Relaxed surfaces of CsTi2W7N36Si18 (P-6m2)

Miller indices refer to the conventional cell with roughly a = 8.7 Å, c = 12.7 Å. A slab's termination, or an adsorbate's site, needn't be the most stable one. Unless it was free, the lattice is the bulk crystal's, which may come from another functional.

A (0001) slab with O added as an adsorbate (2 Cs, 72 N, 1 O, 36 Si, 4 Ti and 14 W atoms), relaxed in r2SCAN with the first 73 atoms held:
129
Lattice="8.708 0 0 0 15.0828 0 0 0 29.3654" pbc="T T F"
Cs 0 -0.001 7.228
N 2.9 3.346 9.947
N 5.808 3.346 9.947
N 0 8.38 9.947
N 1.441 0.83 9.961
N 4.354 0.836 9.953
N 7.267 0.83 9.961
N 0 3.341 9.957
N 1.45 5.861 9.952
N 4.354 5.864 9.957
N 7.258 5.861 9.952
N 2.903 8.38 9.96
N 5.805 8.38 9.96
N 1.451 10.9 9.952
N 4.354 10.9 9.96
N 7.257 10.9 9.952
N 0 13.421 9.965
N 2.898 13.413 9.966
N 5.81 13.413 9.966
Si 4.354 4.192 10.447
Si 1.452 9.215 10.447
Si 7.256 9.215 10.447
Si 0 1.687 10.529
Si 2.906 1.68 10.466
Si 5.802 1.68 10.466
Si 1.45 4.193 10.477
Si 7.258 4.193 10.477
Si 0 6.7 10.467
Si 2.901 6.702 10.469
Si 5.807 6.702 10.469
Si 4.354 9.219 10.474
Si 0 11.725 10.467
Si 2.906 11.73 10.486
Si 5.802 11.73 10.486
Si 1.461 14.24 10.533
Si 4.354 14.243 10.496
Si 7.247 14.24 10.533
N 0 1.69 12.228
N 2.898 1.67 12.192
N 5.81 1.67 12.192
N 1.463 4.176 12.198
N 4.354 4.184 12.179
N 7.245 4.176 12.198
N 0 6.719 12.192
N 2.88 6.69 12.192
N 5.828 6.69 12.192
N 1.45 9.222 12.181
N 4.354 9.246 12.196
N 7.258 9.222 12.181
N 0 11.74 12.194
N 2.887 11.73 12.207
N 5.821 11.73 12.207
N 1.466 14.237 12.233
N 7.243 14.237 12.233
N 4.354 14.26 12.213
W 2.914 -0.001 13.448
W 5.794 -0.001 13.448
W 1.456 2.524 13.441
W 4.354 2.514 13.433
W 7.252 2.524 13.441
Ti 0 5.027 13.425
W 2.896 5.018 13.419
W 5.812 5.018 13.419
W 1.44 7.541 13.417
Ti 4.354 7.541 13.403
W 7.268 7.541 13.417
W 0 10.055 13.432
W 2.898 10.065 13.424
W 5.81 10.065 13.424
W 1.458 12.56 13.447
Ti 4.354 12.569 13.441
W 7.25 12.56 13.447
Ti 0 0 13.462
N 7.219 9.194 14.533
N 1.469 4.185 14.649
N 0 6.726 14.649
N 2.88 6.692 14.631
N 5.821 6.687 14.632
N 4.347 9.236 14.629
N -0.001 1.708 14.664
N 2.904 1.679 14.681
N 5.804 1.679 14.682
N 4.354 4.196 14.664
N 7.235 4.189 14.654
N 1.449 9.209 14.672
N 2.89 11.71 14.663
N 5.82 11.714 14.665
N 8.702 11.725 14.689
N 1.478 14.23 14.667
N 7.229 14.229 14.667
N 4.352 14.265 14.666
Si 2.902 1.676 16.423
Si 5.805 1.676 16.423
Si 8.707 1.68 16.397
Si 1.446 4.203 16.384
Si 4.353 4.2 16.405
Si 7.256 4.204 16.389
Si 2.895 6.71 16.364
Si 5.818 6.738 16.367
Si 8.69 6.745 16.394
Si 1.416 9.211 16.419
Si 4.381 9.212 16.358
Si 2.903 11.718 16.4
Si 5.829 11.693 16.41
Si 8.686 11.696 16.437
Si 1.449 14.233 16.4
Si 4.358 14.232 16.401
Si 7.254 14.232 16.403
N 1.449 0.835 16.895
N 4.353 0.834 16.907
N 7.257 0.835 16.895
N 2.901 3.36 16.896
N 5.804 3.359 16.9
N 8.705 3.361 16.889
N 1.445 5.877 16.872
N 4.354 5.879 16.872
N 7.251 5.878 16.884
N 2.908 8.383 16.87
N 5.779 8.37 16.931
N 1.451 10.886 16.91
N 4.356 10.877 16.899
N 0 13.398 16.89
N 2.905 13.396 16.898
N 5.803 13.392 16.892
N 0.005 8.379 16.964
N 7.257 10.892 16.969
Si 7.25 9.21 17.614
O 7.131 9.155 19.165
Cs 4.727 8.376 20.037

A (0001) slab with O added as an adsorbate (2 Cs, 72 N, 1 O, 36 Si, 4 Ti and 14 W atoms), relaxed in r2SCAN with the first 73 atoms held:
129
Lattice="8.708 0 0 0 15.0828 0 0 0 29.3654" pbc="T T F"
Cs 0 -0.001 7.228
N 2.9 3.346 9.947
N 5.808 3.346 9.947
N 0 8.38 9.947
N 1.441 0.83 9.961
N 4.354 0.836 9.953
N 7.267 0.83 9.961
N 0 3.341 9.957
N 1.45 5.861 9.952
N 4.354 5.864 9.957
N 7.258 5.861 9.952
N 2.903 8.38 9.96
N 5.805 8.38 9.96
N 1.451 10.9 9.952
N 4.354 10.9 9.96
N 7.257 10.9 9.952
N 0 13.421 9.965
N 2.898 13.413 9.966
N 5.81 13.413 9.966
Si 4.354 4.192 10.447
Si 1.452 9.215 10.447
Si 7.256 9.215 10.447
Si 0 1.687 10.529
Si 2.906 1.68 10.466
Si 5.802 1.68 10.466
Si 1.45 4.193 10.477
Si 7.258 4.193 10.477
Si 0 6.7 10.467
Si 2.901 6.702 10.469
Si 5.807 6.702 10.469
Si 4.354 9.219 10.474
Si 0 11.725 10.467
Si 2.906 11.73 10.486
Si 5.802 11.73 10.486
Si 1.461 14.24 10.533
Si 4.354 14.243 10.496
Si 7.247 14.24 10.533
N 0 1.69 12.228
N 2.898 1.67 12.192
N 5.81 1.67 12.192
N 1.463 4.176 12.198
N 4.354 4.184 12.179
N 7.245 4.176 12.198
N 0 6.719 12.192
N 2.88 6.69 12.192
N 5.828 6.69 12.192
N 1.45 9.222 12.181
N 4.354 9.246 12.196
N 7.258 9.222 12.181
N 0 11.74 12.194
N 2.887 11.73 12.207
N 5.821 11.73 12.207
N 1.466 14.237 12.233
N 7.243 14.237 12.233
N 4.354 14.26 12.213
W 2.914 -0.001 13.448
W 5.794 -0.001 13.448
W 1.456 2.524 13.441
W 4.354 2.514 13.433
W 7.252 2.524 13.441
Ti 0 5.027 13.425
W 2.896 5.018 13.419
W 5.812 5.018 13.419
W 1.44 7.541 13.417
Ti 4.354 7.541 13.403
W 7.268 7.541 13.417
W 0 10.055 13.432
W 2.898 10.065 13.424
W 5.81 10.065 13.424
W 1.458 12.56 13.447
Ti 4.354 12.569 13.441
W 7.25 12.56 13.447
Ti 0 0 13.462
N 0 6.757 14.495
N 2.873 6.683 14.632
N 5.835 6.683 14.632
N 4.354 9.222 14.638
N 0 1.712 14.665
N 2.904 1.679 14.679
N 5.804 1.679 14.679
N 1.479 4.191 14.656
N 4.354 4.196 14.664
N 7.229 4.191 14.656
N 1.458 9.22 14.673
N 7.25 9.22 14.673
N 0 11.726 14.681
N 2.888 11.717 14.657
N 5.82 11.717 14.657
N 1.476 14.231 14.669
N 7.232 14.231 14.669
N 4.354 14.264 14.667
Si 0 1.69 16.398
Si 2.901 1.684 16.421
Si 5.807 1.684 16.421
Si 1.437 4.232 16.404
Si 4.354 4.194 16.402
Si 7.271 4.232 16.404
Si 2.855 6.692 16.36
Si 5.853 6.692 16.36
Si 1.425 9.181 16.421
Si 4.354 9.207 16.362
Si 7.283 9.181 16.421
Si 0 11.719 16.425
Si 2.9 11.72 16.392
Si 5.808 11.72 16.392
Si 1.453 14.242 16.401
Si 4.354 14.24 16.402
Si 7.256 14.242 16.401
N 1.449 0.84 16.895
N 4.354 0.838 16.906
N 7.259 0.84 16.895
N 0 3.366 16.892
N 2.901 3.361 16.893
N 5.807 3.361 16.893
N 4.354 5.882 16.865
N 2.909 8.365 16.894
N 5.799 8.365 16.894
N 1.454 10.879 16.897
N 4.354 10.878 16.889
N 7.254 10.879 16.897
N 0 13.402 16.898
N 2.904 13.397 16.899
N 5.804 13.397 16.899
N 1.464 5.866 16.96
N 7.244 5.866 16.96
N 0 8.378 16.953
Si 0 6.702 17.665
O 0 6.719 19.21
Cs 4.354 7.06 19.812

A (0001) slab (2 Cs, 72 N, 36 Si, 4 Ti and 14 W atoms), relaxed in r2SCAN with the first 73 atoms held:
128
Lattice="8.708 0 0 0 15.0828 0 0 0 29.3654" pbc="T T F"
Cs 0 -0.001 7.228
N 2.9 3.346 9.947
N 5.808 3.346 9.947
N 0 8.38 9.947
N 1.441 0.83 9.961
N 4.354 0.836 9.953
N 7.267 0.83 9.961
N 0 3.341 9.957
N 1.45 5.861 9.952
N 4.354 5.864 9.957
N 7.258 5.861 9.952
N 2.903 8.38 9.96
N 5.805 8.38 9.96
N 1.451 10.9 9.952
N 4.354 10.9 9.96
N 7.257 10.9 9.952
N 0 13.421 9.965
N 2.898 13.413 9.966
N 5.81 13.413 9.966
Si 4.354 4.192 10.447
Si 1.452 9.215 10.447
Si 7.256 9.215 10.447
Si 0 1.687 10.529
Si 2.906 1.68 10.466
Si 5.802 1.68 10.466
Si 1.45 4.193 10.477
Si 7.258 4.193 10.477
Si 0 6.7 10.467
Si 2.901 6.702 10.469
Si 5.807 6.702 10.469
Si 4.354 9.219 10.474
Si 0 11.725 10.467
Si 2.906 11.73 10.486
Si 5.802 11.73 10.486
Si 1.461 14.24 10.533
Si 4.354 14.243 10.496
Si 7.247 14.24 10.533
N 0 1.69 12.228
N 2.898 1.67 12.192
N 5.81 1.67 12.192
N 1.463 4.176 12.198
N 4.354 4.184 12.179
N 7.245 4.176 12.198
N 0 6.719 12.192
N 2.88 6.69 12.192
N 5.828 6.69 12.192
N 1.45 9.222 12.181
N 4.354 9.246 12.196
N 7.258 9.222 12.181
N 0 11.74 12.194
N 2.887 11.73 12.207
N 5.821 11.73 12.207
N 1.466 14.237 12.233
N 7.243 14.237 12.233
N 4.354 14.26 12.213
W 2.914 -0.001 13.448
W 5.794 -0.001 13.448
W 1.456 2.524 13.441
W 4.354 2.514 13.433
W 7.252 2.524 13.441
Ti 0 5.027 13.425
W 2.896 5.018 13.419
W 5.812 5.018 13.419
W 1.44 7.541 13.417
Ti 4.354 7.541 13.403
W 7.268 7.541 13.417
W 0 10.055 13.432
W 2.898 10.065 13.424
W 5.81 10.065 13.424
W 1.458 12.56 13.447
Ti 4.354 12.569 13.441
W 7.25 12.56 13.447
Ti 0 0 13.462
N 2.888 6.695 14.633
N 5.82 6.695 14.634
N 4.354 9.232 14.637
N 0 1.706 14.669
N 2.904 1.681 14.684
N 5.804 1.681 14.684
N 1.467 4.188 14.658
N 4.354 4.198 14.671
N 7.241 4.189 14.658
N 0 6.72 14.652
N 1.456 9.212 14.674
N 7.253 9.212 14.673
N 0 11.726 14.687
N 2.891 11.717 14.667
N 5.817 11.717 14.667
N 1.474 14.231 14.674
N 7.234 14.231 14.674
N 4.354 14.262 14.673
Si 2.894 6.699 16.333
Si 5.815 6.699 16.333
Si 4.354 9.229 16.337
Si 0 1.678 16.392
Si 2.902 1.675 16.418
Si 5.806 1.675 16.418
Si 1.448 4.189 16.379
Si 4.354 4.184 16.399
Si 7.26 4.189 16.379
Si 0 6.702 16.37
Si 1.448 9.222 16.399
Si 7.26 9.222 16.4
Si 0 11.733 16.419
Si 2.904 11.735 16.389
Si 5.804 11.735 16.389
Si 1.453 14.244 16.396
Si 4.354 14.242 16.399
Si 7.255 14.244 16.396
N 1.45 0.84 16.906
N 4.354 0.839 16.918
N 7.258 0.84 16.906
N 0 3.36 16.905
N 2.903 3.359 16.913
N 5.805 3.359 16.913
N 1.456 5.872 16.9
N 4.354 5.88 16.902
N 7.252 5.872 16.9
N 0 8.377 16.913
N 2.913 8.373 16.904
N 5.795 8.372 16.904
N 1.453 10.888 16.919
N 4.354 10.882 16.909
N 7.254 10.888 16.919
N 0 13.406 16.909
N 2.904 13.403 16.913
N 5.804 13.403 16.914
Cs 4.359 7.557 19.638
